Relaxed structures: Fm-3m TiN(100) on I-42d AgGaTe2(110)

12 cells of TiN(100) on 2 of AgGaTe2(110), with [011] along [1-10]; the film is strained by +0.8% and −0.5% in the plane and +0.1% along its normal. The learned potential PET-MAD placed the film on the substrate, for up to three pairs of terminations. DFT then relaxed up to 6 Å on each side of the interface, with the rest of the substrate held and the rest of the film rigid, and the same atoms of each slab alone.

The interface (20 Ag, 20 Ga, 72 N, 40 Te and 72 Ti atoms), relaxed in r2SCAN+rVV10:
224
Lattice="5.319 7.1821 0 -9.6979 7.1821 0 0 0 48" pbc="T T F"
Te -1.161 6.201 6.953
Te -3.351 13.383 6.953
Te -3.732 2.854 7.564
Te -5.922 10.036 7.564
Ga -1.444 3.987 8.101
Ga -3.633 11.169 8.101
Ag -6.53 7.337 8.176
Ag 0.978 7.337 8.176
Ag -1.96 6.928 9.508
Ag -4.149 14.11 9.508
Te 0.125 2.63 9.674
Te -2.065 9.812 9.674
Ga 2.579 3.597 9.766
Ga 0.39 10.779 9.766
Te -4.708 6.217 9.874
Te 2.801 6.217 9.874
Te -5.873 9.812 11.898
Te 1.635 9.812 11.898
Ag -1.095 3.591 11.977
Ga -5.944 7.182 11.977
Ga 1.565 7.182 11.977
Ag -3.284 10.773 11.977
Te -8.439 6.348 12.056
Te -0.93 6.348 12.056
Te -4.684 6.348 14.133
Te 2.824 6.348 14.133
Ga 0 0 14.212
Ag -4.849 3.591 14.212
Ag 2.659 3.591 14.212
Ga -2.19 7.182 14.212
Te 0.07 2.63 14.291
Te -2.119 9.812 14.291
Ga -1.095 3.591 16.446
Te -1.024 6.221 16.367
Ag -5.944 7.182 16.446
Ag 1.565 7.182 16.446
Ga -3.284 10.773 16.446
Te -3.214 13.403 16.367
Te -3.59 2.757 16.525
Te -5.779 9.939 16.525
Te 0.165 2.757 18.601
Te -2.025 9.939 18.601
Ag 0 0 18.68
Ga -4.849 3.591 18.68
Ga 2.659 3.591 18.68
Ag -2.19 7.182 18.68
Te -4.778 6.221 18.759
Te 2.73 6.221 18.759
Te -5.873 9.812 20.836
Te 1.635 9.812 20.836
Ag -1.095 3.591 20.915
Ga -5.944 7.182 20.915
Ga 1.565 7.182 20.915
Ag -3.284 10.773 20.915
Te -8.439 6.348 20.994
Te -0.93 6.348 20.994
Te -4.67 6.287 23.036
Ag 2.566 3.631 23.078
Te 2.819 6.359 23.078
Ag 0.381 10.725 23.103
Ga -2.192 7.185 23.153
Ga -4.372 14.33 23.17
Te 0.022 2.599 23.257
Te -2.198 9.812 23.28
Te -0.895 6.207 25.238
Ag -6.023 7.123 25.274
Ga -1.22 3.591 25.365
Te -5.894 9.859 25.365
Te -3.31 13.364 25.391
Te -3.699 2.786 25.456
Ag 1.762 7.234 25.504
Ga -3.433 10.697 25.455
Ag -2.516 7.309 27.099
Ag 4.549 7.344 27.219
Te -0.02 2.757 27.564
Te -2.024 9.974 27.584
Te 2.463 5.704 27.702
Te -4.947 6.296 27.688
Ga -6.94 10.119 27.812
Ga -4.56 3.604 27.855
N -0.155 5.773 30.423
Ti 1.949 6.073 30.431
Ti -4.659 7.24 30.411
N -2.549 7.556 30.437
N 1.634 8.164 30.43
Ti -7.048 9.082 30.435
N -4.963 9.363 30.429
Ti -2.883 9.68 30.445
N -3.221 11.785 30.444
Ti -1.573 1.269 30.509
N 0.527 1.568 30.477
Ti -3.999 3.059 30.464
N -1.924 3.377 30.46
Ti 0.156 3.669 30.471
N 2.272 3.985 30.504
Ti -6.432 4.89 30.519
N -4.318 5.156 30.536
Ti -2.242 5.472 30.548
N 4.09 6.378 30.501
N -6.779 6.983 30.462
Ti -0.467 7.859 30.542
N -0.783 9.955 30.504
Ti -5.312 11.484 30.524
Ti -8.849 6.68 30.562
N -1.579 1.281 32.523
N -4.008 3.072 32.545
N 0.181 3.679 32.522
N -6.437 4.88 32.523
N -2.231 5.473 32.531
N 1.957 6.071 32.53
N -8.853 6.671 32.537
N -4.657 7.267 32.515
N -0.466 7.86 32.525
N -7.077 9.07 32.522
Ti -4.984 9.348 32.547
N -2.888 9.664 32.516
N -5.309 11.458 32.521
Ti 0.535 1.603 32.564
Ti -1.924 3.363 32.569
Ti 2.276 3.973 32.552
Ti -4.338 5.167 32.569
Ti -0.109 5.757 32.561
Ti 4.035 6.376 32.573
Ti -6.733 6.996 32.567
Ti -2.592 7.589 32.558
Ti 1.64 8.167 32.57
Ti -0.777 9.962 32.563
Ti -3.208 11.736 32.564
Ti -1.582 1.281 34.634
Ti 0.188 3.675 34.636
Ti -6.435 4.877 34.634
Ti -2.236 5.475 34.635
Ti 1.962 6.074 34.647
Ti -8.857 6.672 34.641
Ti -4.658 7.27 34.646
Ti -0.465 7.864 34.631
Ti -7.079 9.066 34.644
Ti -2.887 9.661 34.636
Ti -5.31 11.458 34.631
N 0.517 1.584 34.684
Ti -4.008 3.075 34.653
N -1.909 3.378 34.683
N 2.288 3.977 34.681
N -4.334 5.173 34.688
N -0.138 5.771 34.679
N 4.061 6.369 34.686
N -6.757 6.971 34.681
N -2.561 7.567 34.679
N 1.635 8.164 34.681
N -4.984 9.364 34.674
N -0.789 9.962 34.683
N -3.212 11.758 34.681
N -1.581 1.283 36.758
Ti 0.515 1.583 36.787
N -4.006 3.078 36.758
Ti -1.909 3.379 36.787
N 0.191 3.677 36.758
Ti 2.288 3.978 36.787
N -6.43 4.874 36.758
Ti -4.334 5.175 36.787
N -2.233 5.472 36.758
Ti -0.136 5.773 36.787
N 1.964 6.071 36.758
Ti 4.061 6.372 36.787
N -8.855 6.669 36.758
Ti -6.758 6.97 36.787
N -4.657 7.268 36.758
Ti -2.561 7.569 36.787
N -0.46 7.866 36.758
Ti 1.637 8.167 36.787
N -7.082 9.063 36.758
Ti -4.985 9.364 36.787
N -2.884 9.662 36.758
Ti -0.788 9.963 36.787
N -5.309 11.457 36.758
Ti -3.212 11.758 36.787
Ti -1.583 1.282 38.866
N 0.517 1.581 38.886
Ti -4.008 3.078 38.866
N -1.907 3.377 38.886
Ti 0.19 3.676 38.866
N 2.29 3.975 38.886
Ti -6.432 4.873 38.866
N -4.332 5.172 38.886
Ti -2.235 5.472 38.866
N -0.134 5.771 38.886
Ti 1.963 6.07 38.866
N 4.063 6.369 38.886
Ti -8.857 6.669 38.866
N -6.756 6.968 38.886
Ti -4.659 7.267 38.866
N -2.559 7.566 38.886
Ti -0.462 7.866 38.866
N 1.639 8.165 38.886
Ti -7.084 9.063 38.866
N -4.983 9.362 38.886
Ti -2.886 9.661 38.866
N -0.786 9.96 38.886
Ti -5.311 11.457 38.866
N -3.21 11.756 38.886
Ti 0.518 1.581 40.865
Ti -1.907 3.377 40.865
Ti 2.291 3.975 40.865
Ti -4.331 5.172 40.865
Ti -0.134 5.771 40.865
Ti 4.064 6.369 40.865
Ti -6.756 6.968 40.865
Ti -2.558 7.566 40.865
Ti 1.639 8.165 40.865
Ti -4.983 9.362 40.865
Ti -0.785 9.96 40.865
Ti -3.21 11.756 40.865
N -1.581 1.284 41.045
N -4.005 3.079 41.045
N 0.192 3.678 41.045
N -6.429 4.875 41.045
N -2.232 5.473 41.045
N 1.965 6.072 41.045
N -8.854 6.67 41.045
N -4.656 7.269 41.045
N -0.459 7.867 41.045
N -7.081 9.064 41.045
N -2.883 9.663 41.045
N -5.308 11.458 41.045

The strained slab of Fm-3m TiN(100) alone (72 N and 72 Ti atoms), relaxed in r2SCAN+rVV10:
144
Lattice="5.319 7.1821 0 -9.6979 7.1821 0 0 0 24" pbc="T T F"
N 0.511 1.576 6.68
N -1.913 3.372 6.68
N 2.284 3.97 6.68
N -4.338 5.167 6.68
N -0.141 5.766 6.68
N 4.057 6.364 6.68
N -6.762 6.963 6.68
N -2.565 7.561 6.68
N 1.632 8.16 6.68
N -4.989 9.357 6.68
N -0.792 9.955 6.68
N -3.216 11.751 6.68
Ti -1.588 1.277 6.85
Ti -4.012 3.072 6.85
Ti 0.185 3.671 6.85
Ti -6.437 4.868 6.85
Ti -2.239 5.466 6.85
Ti 1.958 6.065 6.85
Ti -8.861 6.663 6.85
Ti -4.664 7.262 6.85
Ti -0.466 7.861 6.85
Ti -7.088 9.057 6.85
Ti -2.891 9.656 6.85
Ti -5.315 11.451 6.85
N -1.588 1.277 8.824
N -4.012 3.072 8.824
N 0.185 3.671 8.824
N -6.437 4.868 8.824
N -2.239 5.466 8.824
N 1.958 6.065 8.824
N -8.861 6.663 8.824
N -4.664 7.262 8.823
N -0.466 7.86 8.823
N -7.088 9.057 8.824
N -2.89 9.656 8.824
N -5.315 11.451 8.823
Ti 0.511 1.576 8.859
Ti -1.913 3.372 8.859
Ti 2.284 3.97 8.859
Ti -4.338 5.168 8.859
Ti -0.14 5.766 8.859
Ti 4.057 6.364 8.859
Ti -6.762 6.963 8.859
Ti -2.565 7.561 8.859
Ti 1.632 8.16 8.859
Ti -4.989 9.357 8.859
Ti -0.792 9.955 8.859
Ti -3.216 11.751 8.859
Ti -1.587 1.277 10.913
Ti -4.012 3.072 10.913
Ti 0.186 3.671 10.913
Ti -6.436 4.868 10.913
Ti -2.239 5.466 10.913
Ti 1.959 6.064 10.913
Ti -8.861 6.663 10.913
Ti -4.663 7.262 10.913
Ti -0.466 7.86 10.913
Ti -7.087 9.057 10.913
Ti -2.89 9.656 10.913
Ti -5.315 11.451 10.913
N 0.512 1.576 10.971
N -1.913 3.372 10.971
N 2.285 3.97 10.971
N -4.337 5.167 10.971
N -0.14 5.766 10.971
N 4.058 6.364 10.971
N -6.762 6.962 10.971
N -2.564 7.561 10.971
N 1.633 8.159 10.971
N -4.989 9.357 10.971
N -0.791 9.955 10.971
N -3.216 11.751 10.971
N -1.586 1.276 13.044
N -4.011 3.072 13.044
N 0.187 3.67 13.044
N -6.435 4.867 13.044
N -2.238 5.466 13.044
N 1.96 6.064 13.044
N -8.86 6.663 13.044
N -4.662 7.261 13.044
N -0.465 7.86 13.044
N -7.087 9.057 13.044
N -2.889 9.655 13.044
N -5.314 11.451 13.044
Ti 0.511 1.577 13.073
Ti -1.914 3.373 13.073
Ti 2.284 3.971 13.073
Ti -4.338 5.168 13.073
Ti -0.141 5.766 13.073
Ti 4.057 6.365 13.073
Ti -6.763 6.964 13.073
Ti -2.565 7.562 13.073
Ti 1.632 8.161 13.073
Ti -4.99 9.358 13.073
Ti -0.792 9.956 13.073
Ti -3.217 11.752 13.073
Ti -1.588 1.276 15.152
N 0.513 1.575 15.172
Ti -4.012 3.071 15.152
N -1.912 3.37 15.172
Ti 0.185 3.67 15.152
N 2.286 3.969 15.172
Ti -6.437 4.867 15.152
N -4.336 5.165 15.172
Ti -2.239 5.465 15.152
N -0.139 5.764 15.172
Ti 1.958 6.064 15.152
N 4.059 6.363 15.172
Ti -8.861 6.662 15.152
N -6.761 6.961 15.172
Ti -4.664 7.261 15.152
N -2.563 7.56 15.172
Ti -0.466 7.859 15.152
N 1.634 8.158 15.172
Ti -7.088 9.056 15.152
N -4.988 9.355 15.172
Ti -2.891 9.655 15.152
N -0.79 9.954 15.172
Ti -5.315 11.45 15.152
N -3.215 11.749 15.172
Ti 0.513 1.575 17.151
Ti -1.912 3.37 17.151
Ti 2.286 3.969 17.151
Ti -4.336 5.166 17.151
Ti -0.139 5.764 17.151
Ti 4.059 6.363 17.151
Ti -6.761 6.961 17.151
Ti -2.563 7.56 17.151
Ti 1.634 8.158 17.151
Ti -4.987 9.355 17.151
Ti -0.79 9.954 17.151
Ti -3.215 11.749 17.151
N -1.585 1.277 17.331
N -4.01 3.073 17.331
N 0.188 3.671 17.331
N -6.434 4.868 17.331
N -2.237 5.467 17.331
N 1.961 6.065 17.331
N -8.859 6.664 17.331
N -4.661 7.262 17.331
N -0.464 7.861 17.331
N -7.086 9.058 17.331
N -2.888 9.656 17.331
N -5.313 11.452 17.331
